Relaxed crystal structures

MgMo2O4 (Fd-3m), relaxed in r2SCAN+U:
{"group": "Fd-3m", "origin": 2, "cell": {"a": 8.783}, "sites": [["Mg", "8a", 0.125, 0.125, 0.125], ["Mo", "16d", 0.5, 0.5, 0.5], ["O", "32e", 0.2558, 0.2558, 0.2558]]}

CaMoO3 (Pnma), relaxed in r2SCAN+U:
{"group": "Pnma", "cell": {"a": 5.666, "b": 7.728, "c": 5.479}, "sites": [["Ca", "4c", 0.054, 0.25, 0.4831], ["Mo", "4a", 0, 0, 0], ["O", "4c", 0.47, 0.25, 0.5969], ["O", "8d", 0.2102, 0.5517, 0.6932]]}

CaMoO3 (Pnma), relaxed in r2SCAN:
{"group": "Pnma", "cell": {"a": 5.661, "b": 7.673, "c": 5.449}, "sites": [["Ca", "4c", 0.0539, 0.25, 0.4838], ["Mo", "4a", 0, 0, 0], ["O", "4c", 0.4782, 0.25, 0.5832], ["O", "8d", 0.2034, 0.5455, 0.6996]]}

FeMoO4 (C2/m), relaxed in r2SCAN+U:
{"group": "C2/m", "cell": {"a": 10.35, "b": 9.374, "c": 7.111, "beta": 106.38}, "sites": [["Fe", "4g", 0, 0.1822, 0], ["Fe", "4i", 0.2042, 0, 0.3569], ["Mo", "4h", 0, 0.2483, 0.5], ["Mo", "4i", 0.2669, 0, 0.8995], ["O", "4i", 0.1406, 0, 0.0371], ["O", "4i", 0.1934, 0, 0.6436], ["O", "8j", 0.0428, 0.153, 0.3041], ["O", "8j", 0.1365, 0.3461, 0.0367], ["O", "8j", 0.139, 0.3549, 0.6068]]}

Na3MoO4 (Pmn21), relaxed in r2SCAN+U:
{"group": "Pmn2_1", "cell": {"a": 7.497, "b": 6.028, "c": 5.473}, "sites": [["Na", "2a", 0, 0.1543, 0], ["Na", "4b", 0.2428, 0.3346, 0.4907], ["Mo", "2a", 0, 0.8288, 0.4768], ["O", "2a", 0, 0.1193, 0.5819], ["O", "2a", 0, 0.7889, 0.1442], ["O", "4b", 0.2154, 0.7091, 0.5706]]}

YMoO3 (Pnma), relaxed in r2SCAN+U:
{"group": "Pnma", "cell": {"a": 5.802, "b": 7.851, "c": 5.432}, "sites": [["Y", "4c", 0.0679, 0.25, 0.4791], ["Mo", "4a", 0, 0, 0], ["O", "4c", 0.4348, 0.25, 0.6371], ["O", "8d", 0.1915, 0.5669, 0.6839]]}

Ca3Mo2O7 (Cc), relaxed in r2SCAN+U:
{"group": "Cc", "cell": {"a": 19.339, "b": 5.528, "c": 5.706, "beta": 90.16}, "sites": [["Ca", "4a", 0, 0.2342, 0], ["Ca", "4a", 0.1889, 0.2415, 0.8916], ["Ca", "4a", 0.3114, 0.2576, 0.3885], ["Mo", "4a", 0.1005, 0.2522, 0.4461], ["Mo", "4a", 0.3992, 0.2481, 0.9427], ["O", "4a", 0.0812, 0.0447, 0.7514], ["O", "4a", 0.1186, 0.4552, 0.1451], ["O", "4a", 0.1999, 0.164, 0.4788], ["O", "4a", 0.3001, 0.3379, 0.9808], ["O", "4a", 0.38, 0.0535, 0.6549], ["O", "4a", 0.4205, 0.4451, 0.2356], ["O", "4a", 0.4997, 0.1581, 0.9169]]}
